Relaxed surfaces of Zn3O3Ga8N8FH (Pmn21)

Miller indices refer to the conventional cell with roughly a = 3.2 Å, b = 32.5 Å, c = 5.2 Å. A slab's termination, or an adsorbate's site, needn't be the most stable one. Unless it was free, the lattice is the bulk crystal's, which may come from another functional.

A (010) slab (2 F, 16 Ga, 2 H, 16 N, 6 O and 6 Zn atoms), relaxed in r2SCAN+rVV10:
48
Lattice="3.1782 0 0 0 5.158 0 0 0 45.7143" pbc="T T F"
F 1.589 0.805 6.927
H 1.589 2.88 7.584
Ga 1.589 0.042 8.522
N 1.589 3.263 8.536
N 0 0.651 9.447
Ga 0 2.579 9.417
Ga 0 0.017 11.272
N 0 3.227 11.252
N 1.589 0.648 12.186
Ga 1.589 2.594 12.178
Ga 1.589 0.019 14.019
N 1.589 3.228 14.018
N 0 0.648 14.928
Ga 0 2.591 14.933
Ga 0 0.02 16.774
N 0 3.231 16.784
Ga 1.589 2.557 17.647
N 1.589 0.648 17.657
O 1.589 3.13 19.477
Zn 1.589 5.152 19.503
O 0 0.539 20.545
Zn 0 2.506 20.488
O 0 3.115 22.337
Zn 0 5.085 22.392
Zn 1.589 2.506 23.322
O 1.589 0.536 23.377
O 1.589 3.118 25.169
Zn 1.589 5.085 25.227
O 0 0.551 26.237
Zn 0 2.573 26.212
N 0 3.227 28.058
Ga 0 5.136 28.067
N 1.589 0.652 28.931
Ga 1.589 2.599 28.941
Ga 1.589 0.012 30.782
N 1.589 3.227 30.786
N 0 0.649 31.696
Ga 0 2.598 31.695
Ga 0 0.015 33.536
N 0 3.227 33.528
Ga 1.589 2.596 34.442
N 1.589 0.648 34.462
Ga 1.589 0 36.298
N 1.589 3.23 36.267
N 0 0.684 37.178
Ga 0 2.621 37.193
H 0 0.301 38.13
F 0 3.384 38.787

A (010) slab (4 F, 32 Ga, 4 H, 32 N, 12 O and 12 Zn atoms), relaxed in r2SCAN+rVV10 with the first 52 atoms held:
96
Lattice="3.1782 0 0 0 5.158 0 0 0 78.1809" pbc="T T F"
O 0 3.113 22.343
Zn 0 5.081 22.394
Zn 1.589 2.502 23.32
O 1.589 0.534 23.372
O 1.589 3.118 25.163
Zn 1.589 5.081 25.22
O 0 0.549 26.219
Zn 0 2.569 26.198
N 0 3.232 28.039
Ga 0 5.137 28.044
N 1.589 0.656 28.892
Ga 1.589 2.601 28.911
Ga 1.589 0.015 30.735
N 1.589 3.232 30.747
N 0 0.654 31.634
Ga 0 2.6 31.643
Ga 0 0.019 33.464
N 0 3.233 33.47
N 1.589 0.652 34.373
Ga 1.589 2.597 34.37
Ga 1.589 0.006 36.206
N 1.589 3.237 36.198
N 0 0.684 37.041
Ga 0 2.604 37.085
H 0 0.387 38.019
F 0 3.274 38.744
F 1.589 0.695 39.437
H 1.589 2.966 40.162
Ga 1.589 0.025 41.096
N 1.589 3.263 41.14
N 0 0.658 41.983
Ga 0 2.585 41.975
Ga 0 0.018 43.811
N 0 3.231 43.808
N 1.589 0.654 44.711
Ga 1.589 2.598 44.716
Ga 1.589 0.021 46.538
N 1.589 3.233 46.547
N 0 0.653 47.434
Ga 0 2.594 47.446
Ga 0 0.022 49.27
N 0 3.235 49.289
N 1.589 0.653 50.142
Ga 1.589 2.558 50.137
O 1.589 3.128 51.962
Zn 1.589 5.148 51.983
O 0 0.539 53.018
Zn 0 2.502 52.961
O 0 3.113 54.809
Zn 0 5.081 54.861
O 1.589 0.534 55.838
Zn 1.589 2.502 55.787
F 1.589 0.806 6.933
H 1.589 2.879 7.591
Ga 1.589 0.043 8.528
N 1.589 3.264 8.542
Ga 0 2.58 9.422
N 0 0.651 9.453
Ga 0 0.017 11.277
N 0 3.227 11.258
N 1.589 0.648 12.192
Ga 1.589 2.594 12.183
Ga 1.589 0.018 14.024
N 1.589 3.228 14.023
N 0 0.648 14.933
Ga 0 2.591 14.937
Ga 0 0.019 16.777
N 0 3.23 16.788
N 1.589 0.648 17.66
Ga 1.589 2.556 17.651
O 1.589 3.129 19.482
Zn 1.589 5.151 19.505
O 0 0.537 20.547
Zn 0 2.504 20.49
O 1.589 3.116 57.634
Zn 1.589 5.083 57.691
O 0 0.55 58.699
Zn 0 2.572 58.676
N 0 3.227 60.521
Ga 0 5.135 60.53
N 1.589 0.651 61.393
Ga 1.589 2.598 61.403
Ga 1.589 0.012 63.244
N 1.589 3.227 63.248
N 0 0.649 64.158
Ga 0 2.597 64.157
Ga 0 0.015 65.998
N 0 3.227 65.989
N 1.589 0.648 66.923
Ga 1.589 2.596 66.903
N 1.589 3.23 68.728
Ga 1.589 0.001 68.759
N 0 0.685 69.639
Ga 0 2.622 69.653
H 0 0.3 70.59
F 0 3.385 71.247
